Relaxed structures from a DFT study of the solute Si on the (0001) surface of Ru (P63/mmc); unreconstructed, on the vicinal (01-19) surface with terraces 10.5 Å wide on average, between A and B steps in turn, one Si per 8.1 Å of step

They can include metastable forms, forms that only their symmetry keeps from distorting, and reference structures, such as a clean host or a free molecule. Many lattices were held, and may come from another functional.

A slab (138 Ru and 1 Si atoms), relaxed in PBEsol with the first 69 atoms held:
139
Lattice="8.0601 0 0 4.0301 21.3647 0 0 0 24.2" pbc="T T F"
Ru 2.687 12.112 5.488
Ru 5.373 12.112 5.488
Ru 8.06 12.112 5.488
Ru 1.343 1.81 5.565
Ru 4.03 1.81 5.565
Ru 6.717 1.81 5.565
Ru 4.03 14.392 5.949
Ru 6.717 14.392 5.949
Ru 9.403 14.392 5.949
Ru 2.687 4.09 6.026
Ru 5.373 4.09 6.026
Ru 8.06 4.09 6.026
Ru 5.373 16.673 6.41
Ru 8.06 16.673 6.41
Ru 10.747 16.673 6.41
Ru 1.343 6.371 6.487
Ru 4.03 6.371 6.487
Ru 6.717 6.371 6.487
Ru 2.687 8.651 6.949
Ru 5.373 8.651 6.949
Ru 8.06 8.651 6.949
Ru 4.03 18.954 6.872
Ru 6.717 18.954 6.872
Ru 9.403 18.954 6.872
Ru 5.373 21.234 7.333
Ru 8.06 21.234 7.333
Ru 10.747 21.234 7.333
Ru 4.03 10.932 7.41
Ru 6.717 10.932 7.41
Ru 9.403 10.932 7.41
Ru 2.687 2.15 7.794
Ru 5.373 2.15 7.794
Ru 8.06 2.15 7.794
Ru 2.687 13.213 7.871
Ru 5.373 13.213 7.871
Ru 8.06 13.213 7.871
Ru 1.343 4.431 8.255
Ru 4.03 4.431 8.255
Ru 6.717 4.431 8.255
Ru 4.03 15.493 8.332
Ru 6.717 15.493 8.332
Ru 9.403 15.493 8.332
Ru 2.687 6.711 8.717
Ru 5.373 6.711 8.717
Ru 8.06 6.711 8.717
Ru 5.373 17.774 8.793
Ru 8.06 17.774 8.793
Ru 10.747 17.774 8.793
Ru 4.03 8.992 9.178
Ru 6.717 8.992 9.178
Ru 9.403 8.992 9.178
Ru 4.03 20.054 9.255
Ru 6.717 20.054 9.255
Ru 9.403 20.054 9.255
Ru 2.687 11.272 9.639
Ru 5.373 11.272 9.639
Ru 8.06 11.272 9.639
Ru 1.343 0.97 9.716
Ru 4.03 0.97 9.716
Ru 6.717 0.97 9.716
Ru 4.03 13.553 10.1
Ru 6.717 13.553 10.1
Ru 9.403 13.553 10.1
Ru 2.687 3.251 10.177
Ru 5.373 3.251 10.177
Ru 8.06 3.251 10.177
Ru 5.373 15.834 10.562
Ru 8.06 15.834 10.562
Ru 10.747 15.834 10.562
Ru 1.343 5.535 10.638
Ru 4.029 5.527 10.64
Ru 6.718 5.527 10.64
Ru 4.032 18.12 11.017
Ru 6.715 18.12 11.017
Ru 9.403 18.126 11.021
Ru 2.687 7.82 11.094
Ru 5.373 7.822 11.094
Ru 8.06 7.82 11.094
Ru 5.373 20.417 11.48
Ru 8.059 20.398 11.481
Ru 10.748 20.398 11.481
Ru 4.029 10.115 11.557
Ru 6.718 10.115 11.557
Ru 9.403 10.116 11.56
Ru 2.674 1.334 11.948
Ru 8.073 1.334 11.948
Ru 5.373 1.327 11.969
Ru 2.686 12.382 12.037
Ru 5.373 12.38 12.035
Ru 8.06 12.382 12.037
Ru 1.343 3.59 12.436
Ru 4.034 3.581 12.436
Ru 6.712 3.581 12.436
Ru 4.031 14.656 12.513
Ru 6.716 14.656 12.513
Ru 9.403 14.655 12.512
Ru 2.688 5.867 12.881
Ru 5.373 5.861 12.878
Ru 8.058 5.867 12.881
Ru 5.373 16.919 12.948
Ru 8.059 16.927 12.955
Ru 10.748 16.927 12.955
Ru 4.03 8.143 13.322
Ru 6.717 8.143 13.322
Ru 9.403 8.139 13.324
Ru 4.026 19.214 13.411
Ru 6.721 19.214 13.411
Ru 9.403 19.211 13.419
Ru 3.969 0.121 13.815
Ru 6.778 0.121 13.815
Ru 2.687 10.468 13.822
Ru 5.373 10.466 13.821
Ru 8.06 10.468 13.822
Ru 1.343 0.169 13.861
Ru 4.027 12.737 14.204
Ru 6.719 12.737 14.204
Ru 9.403 12.74 14.205
Ru 2.662 2.441 14.273
Ru 8.085 2.441 14.273
Ru 5.373 2.428 14.365
Ru 1.343 4.7 14.726
Ru 4.034 4.689 14.734
Ru 6.712 4.689 14.734
Ru 5.373 14.998 14.65
Ru 8.06 14.995 14.651
Ru 10.747 14.995 14.651
Ru 4.041 17.305 15.107
Ru 6.706 17.305 15.107
Ru 9.403 17.318 15.114
Ru 2.688 7.019 15.167
Ru 5.373 7.013 15.163
Ru 8.059 7.019 15.167
Ru 5.373 19.468 15.512
Ru 8.062 19.49 15.543
Ru 10.745 19.49 15.543
Ru 4.031 9.172 15.584
Ru 6.716 9.172 15.584
Ru 9.403 9.173 15.585
Si 5.373 0.279 15.752

A slab (138 Ru and 1 Si atoms), relaxed in PBEsol with the first 69 atoms held:
139
Lattice="8.0601 0 0 4.0301 21.3647 0 0 0 24.2" pbc="T T F"
Ru 2.687 12.112 5.488
Ru 5.373 12.112 5.488
Ru 8.06 12.112 5.488
Ru 1.343 1.81 5.565
Ru 4.03 1.81 5.565
Ru 6.717 1.81 5.565
Ru 4.03 14.392 5.949
Ru 6.717 14.392 5.949
Ru 9.403 14.392 5.949
Ru 2.687 4.09 6.026
Ru 5.373 4.09 6.026
Ru 8.06 4.09 6.026
Ru 5.373 16.673 6.41
Ru 8.06 16.673 6.41
Ru 10.747 16.673 6.41
Ru 1.343 6.371 6.487
Ru 4.03 6.371 6.487
Ru 6.717 6.371 6.487
Ru 2.687 8.651 6.949
Ru 5.373 8.651 6.949
Ru 8.06 8.651 6.949
Ru 4.03 18.954 6.872
Ru 6.717 18.954 6.872
Ru 9.403 18.954 6.872
Ru 5.373 21.234 7.333
Ru 8.06 21.234 7.333
Ru 10.747 21.234 7.333
Ru 4.03 10.932 7.41
Ru 6.717 10.932 7.41
Ru 9.403 10.932 7.41
Ru 2.687 2.15 7.794
Ru 5.373 2.15 7.794
Ru 8.06 2.15 7.794
Ru 2.687 13.213 7.871
Ru 5.373 13.213 7.871
Ru 8.06 13.213 7.871
Ru 1.343 4.431 8.255
Ru 4.03 4.431 8.255
Ru 6.717 4.431 8.255
Ru 4.03 15.493 8.332
Ru 6.717 15.493 8.332
Ru 9.403 15.493 8.332
Ru 2.687 6.711 8.717
Ru 5.373 6.711 8.717
Ru 8.06 6.711 8.717
Ru 5.373 17.774 8.793
Ru 8.06 17.774 8.793
Ru 10.747 17.774 8.793
Ru 4.03 8.992 9.178
Ru 6.717 8.992 9.178
Ru 9.403 8.992 9.178
Ru 4.03 20.054 9.255
Ru 6.717 20.054 9.255
Ru 9.403 20.054 9.255
Ru 2.687 11.272 9.639
Ru 5.373 11.272 9.639
Ru 8.06 11.272 9.639
Ru 1.343 0.97 9.716
Ru 4.03 0.97 9.716
Ru 6.717 0.97 9.716
Ru 4.03 13.553 10.1
Ru 6.717 13.553 10.1
Ru 9.403 13.553 10.1
Ru 2.687 3.251 10.177
Ru 5.373 3.251 10.177
Ru 8.06 3.251 10.177
Ru 5.373 15.834 10.562
Ru 8.06 15.834 10.562
Ru 10.747 15.834 10.562
Ru 1.345 5.528 10.646
Ru 4.029 5.528 10.646
Ru 6.717 5.531 10.634
Ru 4.029 18.12 11.009
Ru 6.717 18.118 11.01
Ru 9.404 18.12 11.009
Ru 2.687 7.819 11.091
Ru 5.372 7.824 11.091
Ru 8.062 7.824 11.091
Ru 5.373 20.411 11.496
Ru 8.061 20.411 11.496
Ru 10.747 20.409 11.497
Ru 4.03 10.114 11.558
Ru 6.717 10.116 11.558
Ru 9.404 10.114 11.558
Ru 2.687 1.307 11.94
Ru 5.372 1.304 11.968
Ru 8.062 1.304 11.968
Ru 2.687 12.382 12.036
Ru 5.372 12.379 12.035
Ru 8.061 12.379 12.035
Ru 1.345 3.584 12.422
Ru 4.029 3.584 12.422
Ru 6.717 3.586 12.426
Ru 4.03 14.653 12.513
Ru 6.717 14.653 12.513
Ru 9.404 14.653 12.513
Ru 2.687 5.865 12.874
Ru 5.375 5.875 12.856
Ru 8.058 5.875 12.856
Ru 5.373 16.924 12.942
Ru 8.06 16.924 12.942
Ru 10.747 16.924 12.944
Ru 4.033 8.144 13.322
Ru 6.717 8.147 13.323
Ru 9.401 8.144 13.322
Ru 4.033 19.206 13.394
Ru 6.717 19.212 13.398
Ru 9.4 19.206 13.394
Ru 2.687 10.47 13.825
Ru 5.372 10.467 13.826
Ru 8.061 10.467 13.826
Ru 1.342 0.153 13.873
Ru 4.032 0.153 13.873
Ru 6.717 0.162 13.886
Ru 4.031 12.738 14.205
Ru 6.717 12.739 14.203
Ru 9.403 12.738 14.205
Ru 2.687 2.384 14.299
Ru 5.396 2.417 14.27
Ru 8.037 2.417 14.27
Ru 5.375 14.995 14.648
Ru 8.059 14.995 14.648
Ru 6.717 4.684 14.709
Ru 10.747 14.994 14.652
Ru 1.31 4.702 14.778
Ru 4.063 4.702 14.778
Ru 4.03 17.306 15.098
Ru 6.717 17.305 15.097
Ru 9.403 17.306 15.098
Ru 2.687 7.021 15.166
Ru 5.364 7.022 15.156
Ru 8.069 7.022 15.156
Ru 5.372 19.46 15.499
Ru 8.062 19.46 15.499
Ru 10.747 19.465 15.494
Ru 4.031 9.171 15.586
Ru 6.717 9.176 15.583
Ru 9.403 9.171 15.586
Si 2.687 3.595 16.358

A slab (138 Ru and 1 Si atoms), relaxed in PBEsol with the first 69 atoms held:
139
Lattice="8.0601 0 0 4.0301 21.3647 0 0 0 24.2" pbc="T T F"
Ru 2.687 12.112 5.488
Ru 5.373 12.112 5.488
Ru 8.06 12.112 5.488
Ru 1.343 1.81 5.565
Ru 4.03 1.81 5.565
Ru 6.717 1.81 5.565
Ru 4.03 14.392 5.949
Ru 6.717 14.392 5.949
Ru 9.403 14.392 5.949
Ru 2.687 4.09 6.026
Ru 5.373 4.09 6.026
Ru 8.06 4.09 6.026
Ru 5.373 16.673 6.41
Ru 8.06 16.673 6.41
Ru 10.747 16.673 6.41
Ru 1.343 6.371 6.487
Ru 4.03 6.371 6.487
Ru 6.717 6.371 6.487
Ru 2.687 8.651 6.949
Ru 5.373 8.651 6.949
Ru 8.06 8.651 6.949
Ru 4.03 18.954 6.872
Ru 6.717 18.954 6.872
Ru 9.403 18.954 6.872
Ru 5.373 21.234 7.333
Ru 8.06 21.234 7.333
Ru 10.747 21.234 7.333
Ru 4.03 10.932 7.41
Ru 6.717 10.932 7.41
Ru 9.403 10.932 7.41
Ru 2.687 2.15 7.794
Ru 5.373 2.15 7.794
Ru 8.06 2.15 7.794
Ru 2.687 13.213 7.871
Ru 5.373 13.213 7.871
Ru 8.06 13.213 7.871
Ru 1.343 4.431 8.255
Ru 4.03 4.431 8.255
Ru 6.717 4.431 8.255
Ru 4.03 15.493 8.332
Ru 6.717 15.493 8.332
Ru 9.403 15.493 8.332
Ru 2.687 6.711 8.717
Ru 5.373 6.711 8.717
Ru 8.06 6.711 8.717
Ru 5.373 17.774 8.793
Ru 8.06 17.774 8.793
Ru 10.747 17.774 8.793
Ru 4.03 8.992 9.178
Ru 6.717 8.992 9.178
Ru 9.403 8.992 9.178
Ru 4.03 20.054 9.255
Ru 6.717 20.054 9.255
Ru 9.403 20.054 9.255
Ru 2.687 11.272 9.639
Ru 5.373 11.272 9.639
Ru 8.06 11.272 9.639
Ru 1.343 0.97 9.716
Ru 4.03 0.97 9.716
Ru 6.717 0.97 9.716
Ru 4.03 13.553 10.1
Ru 6.717 13.553 10.1
Ru 9.403 13.553 10.1
Ru 2.687 3.251 10.177
Ru 5.373 3.251 10.177
Ru 8.06 3.251 10.177
Ru 5.373 15.834 10.562
Ru 8.06 15.834 10.562
Ru 10.747 15.834 10.562
Ru 1.343 5.531 10.636
Ru 4.029 5.529 10.635
Ru 6.718 5.529 10.635
Ru 4.029 18.121 11.011
Ru 6.717 18.121 11.011
Ru 9.403 18.124 11.006
Ru 2.686 7.818 11.092
Ru 5.373 7.82 11.09
Ru 8.061 7.818 11.092
Ru 5.373 20.415 11.492
Ru 8.058 20.418 11.492
Ru 10.749 20.418 11.492
Ru 4.029 10.107 11.557
Ru 6.718 10.107 11.557
Ru 9.403 10.116 11.555
Ru 2.686 1.313 11.965
Ru 5.373 1.311 11.966
Ru 8.061 1.313 11.965
Ru 2.693 12.378 12.039
Ru 8.053 12.378 12.039
Ru 5.373 12.37 12.054
Ru 1.343 3.586 12.424
Ru 4.029 3.586 12.425
Ru 6.718 3.586 12.425
Ru 4.03 14.647 12.514
Ru 6.717 14.647 12.514
Ru 9.403 14.65 12.524
Ru 2.687 5.86 12.876
Ru 5.373 5.859 12.874
Ru 8.06 5.86 12.876
Ru 5.373 16.926 12.938
Ru 8.064 16.937 12.939
Ru 10.742 16.937 12.939
Ru 4.035 8.124 13.317
Ru 6.712 8.124 13.317
Ru 9.403 8.135 13.322
Ru 4.033 19.223 13.395
Ru 6.714 19.223 13.395
Ru 9.403 19.226 13.401
Ru 2.693 10.455 13.817
Ru 5.373 10.453 13.821
Ru 8.054 10.455 13.817
Ru 1.343 0.173 13.886
Ru 4.031 0.161 13.878
Ru 6.716 0.161 13.878
Ru 9.403 12.613 14.223
Ru 4.059 12.719 14.201
Ru 6.688 12.719 14.201
Ru 2.685 2.43 14.271
Ru 5.373 2.43 14.27
Ru 8.062 2.43 14.271
Ru 1.343 4.692 14.726
Ru 4.03 4.688 14.726
Ru 6.717 4.688 14.726
Ru 5.373 14.996 14.658
Ru 7.977 15.061 14.702
Ru 10.83 15.061 14.702
Ru 4.031 17.317 15.096
Ru 6.715 17.317 15.096
Ru 9.403 17.352 15.096
Ru 2.684 7.009 15.164
Ru 5.373 7 15.163
Ru 8.062 7.009 15.164
Ru 5.373 19.494 15.499
Ru 8.049 19.483 15.502
Ru 10.758 19.483 15.502
Ru 4.032 9.159 15.58
Ru 6.715 9.159 15.58
Ru 9.403 9.172 15.585
Si 9.403 13.926 16.177
